Relaxed surfaces of Ba5V3O13 (P63/m)

Miller indices refer to the conventional cell with roughly a = 10.5 Å, c = 7.8 Å. A slab's termination, or an adsorbate's site, needn't be the most stable one. Unless it was free, the lattice is the bulk crystal's, which may come from another functional.

A (0001) slab with H added as an adsorbate (Ba10HO26V6, net moment 1 μB), relaxed in r2SCAN+U with the first 17 atoms held:
43
Lattice="10.5141 0 0 -5.2571 9.1055 0 0 0 23.6879" pbc="T T F"
Ba 5.267 3.038 6.875
O 3.12 0.93 7.294
O 8.126 2.245 7.292
O 4.505 5.937 7.296
V 4.005 0.306 8.602
O 5.561 1.107 8.579
V 8.244 3.319 8.605
O 3.44 3.736 8.581
O 6.776 4.269 8.591
V 3.519 5.483 8.603
O -0.83 4.204 8.656
O 2.029 6.28 8.662
O -1.201 7.722 8.664
Ba 1.188 2.274 8.825
Ba -3.89 6.95 8.825
Ba 2.692 8.997 8.82
O 10.507 0.009 9.844
O 3.214 0.903 10.011
O 8.122 2.316 10.001
O 4.452 5.863 9.994
Ba 0.061 6.089 10.434
Ba 5.206 3.101 10.666
O 0.896 3.368 11.14
O -2.685 6.71 11.127
O 1.946 8.149 11.099
O -4.979 9.042 11.315
Ba 9.262 1.988 12.294
Ba 4.121 6.884 12.316
Ba 2.775 0.022 12.397
O 6.07 4.926 12.436
V -2.941 5.708 12.504
O 6.277 1.559 12.579
O 3.236 2.792 12.57
V 1.764 3.646 12.601
O -1.576 4.65 12.602
V 1.382 8.785 12.667
O 1.889 5.37 12.791
O -0.138 7.925 12.993
H 5.918 1.968 13.376
O 2.799 8.733 13.639
O 0.72 3.12 13.84
O -2.809 6.748 13.841
Ba -0.177 5.793 14.363

A (0001) slab with H added as an adsorbate (Ba10HO26V6, net moment 1 μB), relaxed in r2SCAN+U with the first 17 atoms held:
43
Lattice="10.5141 0 0 -5.2571 9.1055 0 0 0 23.6879" pbc="T T F"
Ba 5.267 3.038 6.875
O 3.12 0.93 7.294
O 8.126 2.245 7.292
O 4.505 5.937 7.296
V 4.005 0.306 8.602
O 5.561 1.107 8.579
V 8.244 3.319 8.605
O 3.44 3.736 8.581
O 6.776 4.269 8.591
V 3.519 5.483 8.603
O -0.83 4.204 8.656
O 2.029 6.28 8.662
O -1.201 7.722 8.664
Ba 1.188 2.274 8.825
Ba -3.89 6.95 8.825
Ba 2.692 8.997 8.82
O 10.507 0.009 9.844
O 3.211 0.899 10.013
O 8.125 2.308 9.988
O 4.454 5.869 9.989
Ba 0.055 6.087 10.421
Ba 5.223 3.058 10.731
O 0.841 3.38 11.137
O -2.689 6.738 11.126
O 2.067 8.141 11.159
O -5.008 9.038 11.323
Ba 9.208 1.998 12.249
Ba 4.086 6.848 12.289
Ba 2.74 0.043 12.393
O 6.357 1.441 12.441
O 6.041 4.973 12.411
V -2.963 5.731 12.492
O 3.169 2.784 12.55
V 1.709 3.641 12.6
O -1.615 4.65 12.58
V 1.26 8.872 12.592
O 1.852 5.362 12.806
O -0.161 7.873 12.913
O 0.661 3.116 13.843
O -2.816 6.754 13.846
O 2.807 8.706 13.79
Ba -0.229 5.766 14.34
H 2.638 9.018 14.681
